Relaxed structures from a DFT study of a C dangling bond (backed by three Si) near the interface of SiO2 on the polar faces of 4H-SiC

They can include metastable forms and reference structures, such as a clean host or a free molecule. Learned potentials proposed many of the starting structures, and made any amorphous part.

A reaction's end (C91H8O63Si120, charge +1, net moment 1 μB), relaxed in r2SCAN:
282
Lattice="11.0972 0 0 -0.4268 11.089 0 -0.8096 0.6209 25.9901" pbc="T T T"
C 4.058 4.634 0.499
C 4.929 1.634 0.64
C 3.17 7.625 0.619
C 7.96 1.041 0.723
C 0.967 5.298 0.713
C 6.158 6.862 0.692
C 8.276 9.027 0.693
C 2.316 10.56 0.749
C 10.849 0.111 0.753
C 1.883 2.382 0.75
C 10.011 3.049 0.775
C 7.029 3.888 0.768
C 9.184 6.063 0.799
C 0.183 8.289 0.793
C 5.301 9.816 0.774
Si 3.623 2.899 1.225
Si 2.753 5.856 1.161
Si 6.59 2.174 1.339
Si 5.734 5.131 1.285
Si 7.85 7.326 1.344
Si 4.875 8.086 1.323
Si 1.896 8.821 1.333
Si 7.03 10.322 1.259
Si 1.457 0.661 1.369
Si 0.6 3.577 1.375
Si 8.734 4.314 1.381
Si -0.227 6.591 1.429
Si 9.98 9.501 1.368
Si 4.03 11.043 1.352
Si 9.631 1.364 1.486
C 2.748 5.842 3.119
C 6.594 2.149 3.227
C 3.618 2.897 3.156
C 5.727 5.11 3.188
C 7.876 7.317 3.226
C 4.877 8.071 3.209
C 1.904 8.805 3.224
C 7.034 10.31 3.183
C 4.034 11.034 3.234
C 1.467 0.668 3.252
C 9.601 1.387 3.323
C 0.617 3.608 3.255
C 8.734 4.355 3.254
C -0.222 6.57 3.28
C 10 9.52 3.251
Si 5.307 3.386 3.836
Si 2.339 4.125 3.815
Si 7.435 5.593 3.849
Si 4.446 6.341 3.818
Si 1.497 7.074 3.846
Si 6.589 8.572 3.83
Si 6.168 0.428 3.855
Si 3.183 1.178 3.85
Si 0.208 1.895 3.914
Si 8.296 2.632 3.884
Si 10.443 4.843 3.885
Si 9.58 7.806 3.884
Si 3.605 9.307 3.859
Si 0.618 10.027 3.874
Si 8.724 10.751 3.892
C 6.17 0.415 5.749
C 5.312 3.379 5.738
C 2.343 4.124 5.729
C 7.441 5.595 5.741
C 4.453 6.342 5.723
C 1.493 7.073 5.743
C 6.59 8.564 5.731
C 3.184 1.171 5.755
C 0.201 1.896 5.79
C 8.297 2.63 5.766
C 10.442 4.849 5.765
C 9.585 7.806 5.766
C 3.607 9.302 5.755
C 0.622 10.029 5.77
C 8.724 10.754 5.774
Si 1.482 0.667 6.402
Si 9.58 1.394 6.386
Si 6.586 2.135 6.377
Si 3.613 2.89 6.385
Si 0.64 3.627 6.38
Si 8.728 4.359 6.371
Si 5.73 5.109 6.359
Si 2.763 5.842 6.381
Si -0.215 6.577 6.371
Si 7.866 7.325 6.362
Si 4.885 8.065 6.37
Si 1.908 8.796 6.389
Si 10.012 9.53 6.398
Si 7.016 10.276 6.394
Si 4.037 11.024 6.389
C 8.73 4.359 8.249
C 5.726 5.113 8.243
C -0.213 6.583 8.248
C 7.862 7.334 8.238
C 1.479 0.672 8.292
C 9.576 1.393 8.259
C 6.58 2.128 8.26
C 3.613 2.887 8.285
C 0.644 3.63 8.26
C 2.759 5.843 8.28
C 4.886 8.065 8.265
C 1.907 8.799 8.28
C 10.011 9.537 8.283
C 7.014 10.281 8.287
C 4.034 11.022 8.287
Si 6.993 3.858 8.843
Si 9.164 6.115 8.833
Si 7.875 0.918 8.922
Si 4.883 1.652 8.945
Si 1.911 2.401 8.93
Si 10.04 3.107 8.858
Si 4.034 4.608 8.923
Si 1.054 5.347 8.917
Si 6.165 6.831 8.894
Si 3.19 7.566 8.922
Si 0.199 8.301 8.908
Si 8.298 9.046 8.91
Si 5.309 9.784 8.927
Si 2.333 10.523 8.921
Si -0.662 11.267 8.915
C 10.051 3.096 10.72
C 6.983 3.85 10.693
C 9.161 6.122 10.681
C 7.877 0.925 10.831
C 1.907 2.412 10.835
C 4.037 4.612 10.829
C 1.051 5.345 10.826
C 6.165 6.832 10.79
C 3.192 7.57 10.827
C 0.193 8.298 10.797
C 8.295 9.047 10.803
C 5.309 9.786 10.83
C 2.326 10.526 10.808
C -0.669 11.277 10.805
C 4.879 1.653 10.872
Si 8.727 4.36 11.116
Si 1.47 0.679 11.423
Si 5.768 5.097 11.403
Si -0.26 6.565 11.413
Si 7.879 7.303 11.403
Si 1.894 8.803 11.433
Si 10.011 9.547 11.412
Si 9.584 1.429 11.469
Si 6.603 2.167 11.465
Si 3.599 2.905 11.514
Si 0.602 3.626 11.472
Si 2.762 5.848 11.47
Si 4.899 8.064 11.478
Si 7.018 10.283 11.455
Si 4.019 11.001 11.492
C 8.741 4.337 12.839
C 1.476 0.679 13.277
C 5.816 5.081 13.281
C -0.286 6.535 13.312
C 7.901 7.271 13.297
C 1.877 8.798 13.305
C 10.016 9.56 13.279
C 7.02 10.281 13.34
C 9.584 1.454 13.443
C 6.619 2.177 13.395
C 0.565 3.627 13.421
C 2.783 5.861 13.373
C 4.919 8.056 13.417
C 4.019 10.981 13.41
C 3.582 2.922 13.473
Si 7.635 5.44 13.818
Si 8.353 2.881 13.902
Si 10.194 4.796 13.872
Si 4.553 6.301 13.942
Si 1.419 7.076 13.916
Si 9.594 7.818 13.869
Si 0.617 10.048 13.905
Si 8.727 10.78 13.95
Si 6.166 0.429 13.982
Si 3.162 1.149 13.979
Si 0.225 1.876 14.012
Si 5.346 3.415 13.981
Si 6.661 8.529 13.983
Si 2.245 4.198 14.062
Si 3.554 9.218 14.051
C 8.716 4.411 15.166
H 1.256 7.151 15.362
O 9.536 7.952 15.498
O 0.67 10.217 15.549
O 6.05 0.434 15.595
O 2.958 1.03 15.608
O 5.511 3.627 15.61
O 4.794 6.164 15.568
O 6.988 8.568 15.613
O 8.733 10.524 15.58
O 0.431 1.664 15.669
O 1.987 4.483 15.675
O 3.324 8.941 15.664
Si 1.532 0.55 16.243
Si 8.485 9.014 16.155
H 8.694 4.451 16.252
Si 5.184 4.915 16.542
H 10.4 1.756 17.118
Si 2.394 5.132 17.117
O 2.439 6.749 17.104
Si 3.077 8.245 17.129
Si 6.219 0.746 17.16
O 7.445 1.786 17.314
O 3.875 4.566 17.421
O 6.275 5.284 17.668
O 8.754 8.966 17.72
O 4.881 1.449 17.761
O 4.542 8.177 17.794
O 1.225 11.51 17.841
O 6.084 10.401 17.871
O 10.006 1.52 17.969
O 2.088 9.109 18.074
O 1.494 4.579 18.341
Si 8.598 2.156 18.389
O 8.724 3.778 18.512
Si 5.578 9.065 18.646
O 8.951 6.485 18.7
Si 8.39 7.987 18.953
Si 1.475 10.327 18.953
O 6.777 8.062 19.055
Si 4.556 2.214 19.159
O 2.993 2.601 19.288
Si 5.886 5.038 19.267
O 5.493 3.481 19.418
Si 8.706 5.079 19.483
O 0.056 10.019 19.649
Si 1.88 3.698 19.664
H 4.834 5.932 19.74
O 8.14 1.461 19.78
O 4.849 9.555 19.987
O 7.234 5.229 20.144
O 0.528 2.989 20.208
O 2.499 10.668 20.182
O 4.965 1.163 20.309
O 9.045 8.587 20.289
O 9.808 4.872 20.64
Si 4.053 10.763 20.68
Si 10.085 9.7 20.819
O 2.431 4.652 20.886
Si 8.659 1.173 21.277
Si -0.52 3.603 21.296
O 9.246 10.995 21.31
O 9.511 2.483 21.731
O 1.051 6.708 21.751
O -0.231 9.042 22.08
O 7.346 0.933 22.218
Si 1.644 5.255 22.174
O 4.514 10.661 22.233
O 0.401 4.228 22.502
Si 0.193 7.649 22.75
Si 5.618 11.52 23.066
O 9.962 6.806 23.196
O 2.523 5.52 23.512
O 5.22 1.567 23.838
O 1.137 7.922 24.048
O 8.827 4.465 24.096
O 4.107 3.703 24.22
O 9.766 2.034 24.313
O 5.082 5.988 24.309
O 3.937 8.182 24.264
O 6.684 8.241 24.276
O 2.393 10.119 24.33
O 8.709 10.374 24.328
O 6.157 10.65 24.308
O -0.001 11.235 24.326
O 2.615 1.589 24.363
Si 9.588 5.881 24.455
Si 3.676 5.179 24.597
Si 4.071 2.206 24.741
Si 5.322 7.513 24.809
Si 2.441 8.562 24.754
Si 7.316 9.67 24.826
Si 1.498 11.32 24.892
Si 9.632 11.625 24.875
Si 8.796 3.123 25.034
O 7.444 2.139 25.321
O -0.098 5.674 25.282
O 8.555 6.769 25.352
H 0.992 3.015 25.645
H 6.251 4.496 25.664
H -0.645 8.861 25.688
H 4.46 10.446 25.671

A reaction's end (C91H8O63Si120, charge +1, net moment 1 μB), relaxed in r2SCAN:
282
Lattice="11.0972 0 0 -0.4268 11.089 0 -0.8096 0.6209 25.9901" pbc="T T T"
C 4.065 4.635 0.505
C 4.934 1.635 0.646
C 3.158 7.623 0.616
C 7.965 1.052 0.727
C 0.973 5.281 0.702
C 9.268 5.924 0.678
C 6.13 6.883 0.713
C 8.273 9.073 0.694
C 2.321 10.559 0.749
C 10.863 0.096 0.75
C 1.9 2.373 0.753
C 10.051 2.988 0.763
C 7.043 3.888 0.769
H 8.162 6.085 0.753
C 5.297 9.823 0.778
C 0.173 8.29 0.937
Si 3.632 2.895 1.237
Si 2.754 5.85 1.173
Si 6.589 2.174 1.35
Si 5.733 5.122 1.304
Si 4.835 8.107 1.341
Si 1.901 8.825 1.334
Si 7.011 10.363 1.272
Si 1.468 0.656 1.376
Si 0.623 3.559 1.38
Si 8.778 4.189 1.369
Si -0.218 6.573 1.42
Si 7.685 7.543 1.443
Si 9.985 9.516 1.385
Si 4.028 11.05 1.364
Si 9.647 1.331 1.49
C 2.749 5.844 3.121
C 6.594 2.154 3.232
C 3.621 2.9 3.161
C 8.745 4.355 3.23
C 5.727 5.113 3.192
C 7.874 7.331 3.24
C 4.87 8.079 3.219
C 1.904 8.807 3.232
C 7.027 10.321 3.19
C 4.032 11.04 3.24
C 1.469 0.668 3.254
C 9.603 1.384 3.322
C 0.622 3.604 3.254
C -0.228 6.563 3.273
C 9.994 9.528 3.266
Si 5.307 3.386 3.849
Si 2.342 4.125 3.825
Si 7.436 5.583 3.845
Si 4.444 6.344 3.83
Si 6.163 0.438 3.87
Si 3.183 1.181 3.862
Si 0.212 1.892 3.922
Si 8.299 2.627 3.889
Si 10.45 4.834 3.889
Si 1.497 7.073 3.85
Si 9.594 7.812 3.893
Si 6.568 8.596 3.864
Si 3.601 9.316 3.877
Si 0.62 10.031 3.886
Si 8.72 10.758 3.91
C 5.313 3.384 5.742
C 2.343 4.127 5.731
C 7.446 5.598 5.731
C 4.453 6.346 5.727
C 1.49 7.075 5.742
C 6.588 8.57 5.744
C 6.168 0.421 5.756
C 3.183 1.176 5.76
C 0.201 1.899 5.792
C 8.298 2.635 5.764
C 10.443 4.85 5.762
C 9.585 7.809 5.765
C 3.605 9.308 5.764
C 0.621 10.032 5.774
C 8.721 10.758 5.782
Si 1.482 0.672 6.412
Si 9.58 1.4 6.394
Si 6.586 2.142 6.385
Si 3.612 2.896 6.394
Si 0.641 3.63 6.387
Si 8.729 4.363 6.377
Si 5.73 5.114 6.365
Si 2.761 5.846 6.388
Si -0.216 6.578 6.377
Si 7.866 7.328 6.369
Si 4.879 8.069 6.384
Si 1.905 8.8 6.398
Si 10.011 9.536 6.407
Si 7.014 10.286 6.41
Si 4.035 11.031 6.401
C 8.731 4.363 8.248
C 5.729 5.117 8.243
C -0.212 6.586 8.248
C 7.863 7.336 8.238
C 1.479 0.675 8.295
C 9.577 1.397 8.261
C 6.583 2.132 8.262
C 3.614 2.891 8.287
C 0.644 3.633 8.26
C 2.759 5.847 8.281
C 4.886 8.069 8.271
C 1.906 8.801 8.282
C 10.011 9.539 8.285
C 7.014 10.285 8.292
C 4.035 11.026 8.291
Si 6.993 3.864 8.847
Si 9.163 6.118 8.837
Si 7.875 0.924 8.927
Si 4.883 1.658 8.949
Si 1.91 2.406 8.934
Si 10.04 3.112 8.86
Si 4.035 4.614 8.926
Si 1.053 5.351 8.921
Si 6.165 6.836 8.899
Si 3.188 7.57 8.928
Si 0.198 8.305 8.912
Si 8.297 9.05 8.914
Si 5.308 9.789 8.934
Si 2.331 10.528 8.926
Si -0.664 11.271 8.919
C 10.051 3.101 10.718
C 6.986 3.855 10.695
C 9.162 6.125 10.682
C 7.879 0.928 10.833
C 1.908 2.415 10.836
C 4.039 4.616 10.83
C 1.052 5.349 10.827
C 6.167 6.835 10.792
C 3.193 7.573 10.829
C 0.194 8.301 10.799
C 8.296 9.05 10.804
C 5.31 9.789 10.833
C 2.327 10.529 10.81
C -0.668 11.28 10.806
C 4.881 1.656 10.874
Si 8.732 4.36 11.118
Si 1.472 0.681 11.423
Si 5.772 5.098 11.404
Si -0.257 6.567 11.413
Si 7.882 7.304 11.404
Si 1.897 8.805 11.433
Si 10.014 9.548 11.411
Si 9.587 1.432 11.467
Si 6.606 2.17 11.464
Si 3.602 2.907 11.512
Si 0.604 3.628 11.47
Si 2.765 5.849 11.469
Si 4.902 8.066 11.478
Si 7.021 10.285 11.454
Si 4.022 11.004 11.492
C 8.739 4.345 12.841
C 1.477 0.683 13.277
C 5.816 5.086 13.282
C -0.285 6.54 13.313
C 7.901 7.277 13.299
C 1.878 8.802 13.306
C 10.017 9.565 13.279
C 7.022 10.285 13.339
C 9.585 1.459 13.442
C 6.62 2.182 13.395
C 0.566 3.632 13.421
C 2.784 5.864 13.372
C 4.92 8.06 13.418
C 4.02 10.986 13.41
C 3.584 2.926 13.471
Si 7.636 5.444 13.817
Si 8.356 2.885 13.899
Si 10.196 4.799 13.87
Si 4.555 6.304 13.94
Si 1.421 7.079 13.913
Si 9.596 7.822 13.867
Si 0.619 10.051 13.902
Si 8.73 10.784 13.946
Si 6.17 0.432 13.976
Si 3.165 1.153 13.975
Si 0.227 1.88 14.007
Si 5.348 3.418 13.977
Si 6.663 8.533 13.981
Si 3.557 9.221 14.047
Si 2.248 4.2 14.057
C 8.719 4.413 15.166
H 1.259 7.152 15.36
O 9.539 7.956 15.497
O 0.674 10.22 15.548
O 6.06 0.433 15.591
O 2.962 1.035 15.606
O 5.511 3.628 15.609
O 4.793 6.168 15.569
O 6.989 8.573 15.614
O 8.735 10.531 15.578
O 0.432 1.668 15.668
O 1.997 4.482 15.674
O 3.327 8.946 15.663
Si 8.487 9.02 16.149
Si 1.536 0.554 16.235
H 8.699 4.454 16.252
Si 5.188 4.918 16.537
H 10.409 1.753 17.11
Si 2.401 5.135 17.111
O 2.44 6.751 17.108
Si 3.08 8.247 17.123
Si 6.228 0.746 17.153
O 7.455 1.784 17.318
O 3.883 4.573 17.427
O 6.281 5.285 17.665
O 8.757 8.974 17.717
O 1.657 0.427 17.835
O 4.892 1.455 17.753
O 4.544 8.177 17.793
O 6.086 10.405 17.875
O 10.021 1.53 17.969
O 2.093 9.111 18.075
O 1.502 4.579 18.339
Si 8.61 2.158 18.386
O 8.729 3.78 18.516
Si 5.581 9.064 18.64
O 8.958 6.492 18.701
Si 8.393 7.995 18.946
Si 1.48 10.333 18.942
Si 4.567 2.216 19.149
O 6.781 8.064 19.055
O 3.002 2.591 19.28
Si 5.891 5.043 19.261
O 5.496 3.486 19.424
Si 8.71 5.084 19.478
O 0.061 10.03 19.646
Si 1.895 3.693 19.651
H 4.842 5.938 19.739
O 8.159 1.462 19.782
O 4.853 9.551 19.986
O 7.239 5.234 20.142
O 0.542 2.992 20.208
O 2.503 10.675 20.176
O 4.979 1.164 20.3
O 9.046 8.597 20.286
O 9.816 4.879 20.635
Si 4.058 10.766 20.665
Si 10.092 9.705 20.811
O 2.459 4.637 20.879
Si 8.676 1.18 21.278
Si -0.507 3.613 21.286
O 9.258 10.997 21.326
O 9.528 2.491 21.733
O 1.121 6.724 21.73
O -0.217 9.036 22.067
O 7.36 0.943 22.224
Si 1.678 5.256 22.157
O 4.517 10.669 22.223
O 0.416 4.25 22.491
Si 0.236 7.649 22.72
O 10.033 6.751 23.145
Si 5.626 11.518 23.053
O 2.551 5.511 23.505
O 5.232 1.546 23.86
O 1.152 7.919 24.039
O 8.877 4.423 24.088
O 4.139 3.7 24.232
O 9.77 1.982 24.296
O 5.093 5.991 24.345
O 3.946 8.189 24.266
O 6.717 8.202 24.329
O 2.416 10.123 24.335
O 8.731 10.33 24.343
O 6.165 10.616 24.279
O 0.018 11.209 24.322
O 2.623 1.593 24.367
Si 9.702 5.812 24.396
Si 3.685 5.171 24.605
Si 4.082 2.201 24.749
Si 5.317 7.52 24.82
Si 2.443 8.565 24.753
Si 7.325 9.66 24.819
Si 1.513 11.319 24.893
Si 9.654 11.585 24.876
Si 8.821 3.079 25.022
O 7.449 2.134 25.321
O -0.017 5.596 25.264
O 8.707 6.747 25.3
H 1.01 3.008 25.648
H 6.249 4.479 25.664
H 4.454 10.455 25.675

A reaction's end (C91H8O63Si120, charge +1, net moment 1 μB), relaxed in HSE06:
282
Lattice="11.0972 0 0 -0.4268 11.089 0 -0.8096 0.6209 25.9901" pbc="T T T"
C 4.056 4.635 0.51
C 3.166 7.626 0.634
C 7.963 1.049 0.737
C 4.932 1.634 0.656
C 0.965 5.299 0.725
C 6.154 6.864 0.71
C 8.272 9.033 0.709
C 10.85 0.115 0.776
C 1.885 2.383 0.77
C 10.011 3.051 0.8
C 7.029 3.891 0.786
C 9.184 6.067 0.807
C 0.182 8.292 0.813
C 5.303 9.819 0.788
C 2.316 10.563 0.768
Si 3.625 2.9 1.239
Si 2.75 5.856 1.176
Si 5.731 5.132 1.298
Si 4.873 8.088 1.336
Si 1.895 8.822 1.349
Si 7.031 10.33 1.276
Si 1.457 0.663 1.389
Si 6.591 2.177 1.358
Si 0.602 3.579 1.394
Si 8.734 4.319 1.397
Si -0.228 6.591 1.444
Si 7.849 7.327 1.354
Si 9.978 9.503 1.384
Si 4.031 11.046 1.367
Si 9.631 1.366 1.507
C 2.748 5.843 3.128
C 6.593 2.151 3.242
C 3.619 2.898 3.167
C 5.726 5.111 3.199
C 7.876 7.319 3.236
C 4.876 8.073 3.22
C 1.905 8.806 3.238
C 7.034 10.313 3.195
C 4.034 11.036 3.247
C 1.468 0.669 3.268
C 9.601 1.388 3.341
C 0.618 3.609 3.271
C 8.734 4.358 3.268
C -0.222 6.571 3.294
C 9.999 9.522 3.265
Si 5.306 3.388 3.846
Si 2.34 4.127 3.825
Si 4.446 6.343 3.825
Si 6.589 8.574 3.837
Si 6.168 0.43 3.865
Si 3.183 1.18 3.86
Si 0.209 1.896 3.926
Si 8.296 2.634 3.894
Si 10.443 4.845 3.896
Si 7.434 5.596 3.856
Si 1.497 7.075 3.855
Si 9.579 7.807 3.892
Si 3.605 9.309 3.869
Si 0.617 10.028 3.884
Si 8.723 10.752 3.903
C 5.312 3.38 5.744
C 2.344 4.125 5.735
C 7.441 5.595 5.747
C 4.453 6.343 5.728
C 1.494 7.073 5.748
C 6.59 8.565 5.735
C 6.17 0.416 5.756
C 3.185 1.172 5.761
C 0.201 1.896 5.799
C 8.296 2.631 5.773
C 10.443 4.849 5.772
C 9.585 7.807 5.772
C 3.608 9.304 5.761
C 0.622 10.029 5.777
C 8.724 10.753 5.782
Si 1.483 0.667 6.406
Si 9.58 1.394 6.388
Si 6.586 2.135 6.379
Si 3.614 2.891 6.389
Si 0.641 3.627 6.383
Si 8.728 4.36 6.374
Si 5.73 5.109 6.361
Si 2.764 5.842 6.384
Si -0.214 6.577 6.372
Si 7.865 7.326 6.363
Si 4.886 8.065 6.372
Si 1.909 8.797 6.391
Si 10.012 9.53 6.401
Si 7.016 10.276 6.398
Si 4.038 11.025 6.393
C 8.731 4.359 8.249
C 5.725 5.114 8.242
C -0.211 6.583 8.246
C 7.861 7.335 8.236
C 1.48 0.672 8.293
C 9.576 1.392 8.258
C 6.58 2.126 8.26
C 3.614 2.887 8.285
C 0.646 3.63 8.259
C 2.76 5.843 8.279
C 4.886 8.066 8.264
C 1.908 8.798 8.28
C 10.011 9.537 8.283
C 7.013 10.281 8.287
C 4.035 11.022 8.287
Si 6.992 3.857 8.837
Si 9.165 6.116 8.826
Si 7.875 0.917 8.92
Si 4.883 1.651 8.945
Si 1.912 2.401 8.929
Si 10.042 3.105 8.853
Si 4.035 4.607 8.921
Si 1.055 5.346 8.915
Si 6.165 6.831 8.891
Si 3.191 7.566 8.92
Si 0.201 8.301 8.905
Si 8.298 9.046 8.906
Si 5.31 9.783 8.926
Si 2.334 10.522 8.919
Si -0.662 11.266 8.912
C 10.054 3.093 10.71
C 6.981 3.848 10.683
C 9.162 6.123 10.67
C 7.878 0.924 10.825
C 1.908 2.412 10.829
C 4.038 4.61 10.822
C 1.052 5.343 10.819
C 6.165 6.832 10.783
C 3.193 7.569 10.82
C 0.194 8.296 10.79
C 8.295 9.046 10.796
C 5.308 9.785 10.825
C 2.327 10.525 10.803
C -0.669 11.276 10.798
C 4.879 1.651 10.868
Si 8.728 4.359 11.093
Si 1.47 0.679 11.413
Si 5.769 5.096 11.392
Si -0.26 6.563 11.402
Si 7.879 7.302 11.392
Si 1.895 8.802 11.424
Si 10.011 9.545 11.4
Si 7.017 10.283 11.445
Si 9.584 1.428 11.463
Si 6.603 2.167 11.457
Si 3.599 2.905 11.508
Si 0.602 3.625 11.465
Si 2.763 5.846 11.46
Si 4.899 8.063 11.47
Si 4.02 11 11.487
C 8.742 4.334 12.814
C 1.476 0.678 13.264
C 5.82 5.08 13.266
C -0.285 6.53 13.296
C 7.902 7.266 13.28
C 1.878 8.796 13.293
C 10.017 9.557 13.263
C 7.02 10.28 13.328
C 9.583 1.451 13.43
C 6.621 2.178 13.382
C 0.564 3.626 13.409
C 2.785 5.859 13.358
C 4.92 8.055 13.404
C 4.019 10.979 13.404
C 3.582 2.922 13.462
Si 10.193 4.793 13.848
Si 7.638 5.435 13.794
Si 9.595 7.814 13.849
Si 8.354 2.882 13.879
Si 4.556 6.298 13.926
Si 1.42 7.072 13.899
Si 0.617 10.047 13.888
Si 8.728 10.773 13.934
Si 6.168 0.43 13.973
Si 3.16 1.147 13.967
Si 0.225 1.873 13.998
Si 5.348 3.416 13.966
Si 2.244 4.199 14.048
Si 6.664 8.526 13.964
Si 3.554 9.214 14.04
C 8.718 4.408 15.132
H 1.258 7.143 15.345
O 4.798 6.161 15.548
O 9.539 7.943 15.475
O 0.668 10.216 15.527
O 6.061 0.446 15.584
O 2.95 1.026 15.592
O 5.515 3.633 15.59
O 6.994 8.559 15.588
O 8.736 10.509 15.559
O 0.429 1.658 15.652
O 1.982 4.489 15.657
O 3.322 8.935 15.651
Si 8.488 9.001 16.131
Si 1.527 0.543 16.224
H 8.7 4.449 16.217
Si 5.182 4.915 16.523
H 10.399 1.778 17.102
Si 2.392 5.136 17.097
O 2.437 6.75 17.083
Si 3.07 8.246 17.117
Si 6.216 0.75 17.152
O 7.449 1.773 17.323
O 3.871 4.569 17.396
O 4.884 1.463 17.745
O 6.264 5.279 17.656
O 8.75 8.944 17.694
O 4.527 8.19 17.796
O 1.22 11.493 17.82
O 6.061 10.404 17.861
O 10.013 1.547 17.954
O 2.071 9.098 18.06
O 1.501 4.59 18.327
Si 8.602 2.16 18.388
O 8.709 3.782 18.505
Si 5.571 9.07 18.643
O 8.942 6.48 18.709
Si 8.383 7.985 18.939
Si 1.471 10.319 18.94
O 6.773 8.072 19.042
Si 4.546 2.219 19.143
O 2.985 2.607 19.272
Si 5.871 5.038 19.253
O 5.474 3.487 19.413
Si 8.689 5.073 19.484
Si 1.881 3.711 19.651
H 4.822 5.937 19.723
O 0.062 10.02 19.655
O 8.166 1.466 19.783
O 4.858 9.559 19.991
O 7.215 5.228 20.133
O 0.527 3.007 20.19
O 2.505 10.657 20.159
O 4.952 1.165 20.287
O 9.043 8.594 20.266
O 9.781 4.85 20.645
Si 4.052 10.767 20.669
Si 10.085 9.691 20.814
O 2.433 4.658 20.874
Si 8.671 1.166 21.28
Si -0.517 3.598 21.29
O 9.242 10.978 21.311
O 9.541 2.46 21.739
O 1.057 6.7 21.763
O -0.241 9.018 22.072
O 7.349 0.938 22.21
Si 1.653 5.246 22.171
O 4.515 10.682 22.221
O 0.41 4.221 22.487
Si 0.197 7.639 22.758
Si 5.623 11.528 23.061
O 9.975 6.794 23.22
O 2.531 5.496 23.51
O 5.225 1.567 23.846
O 1.145 7.923 24.049
O 8.828 4.465 24.13
O 4.123 3.702 24.243
O 9.757 2.034 24.339
O 5.075 5.996 24.326
O 3.934 8.188 24.285
O 6.679 8.246 24.305
O 6.163 10.652 24.298
O 2.624 1.589 24.384
O 2.383 10.121 24.352
O 8.711 10.378 24.359
O -0.001 11.251 24.352
Si 9.592 5.879 24.482
Si 3.678 5.176 24.607
Si 4.08 2.205 24.756
Si 5.316 7.518 24.829
Si 2.438 8.566 24.769
Si 7.312 9.678 24.841
Si 1.499 11.327 24.913
Si 9.631 11.63 24.901
Si 8.795 3.123 25.064
O -0.101 5.674 25.312
O 7.445 2.145 25.357
O 8.56 6.767 25.374
H 0.993 3.012 25.666
H 6.25 4.498 25.682
H -0.647 8.866 25.708
H 4.465 10.45 25.686
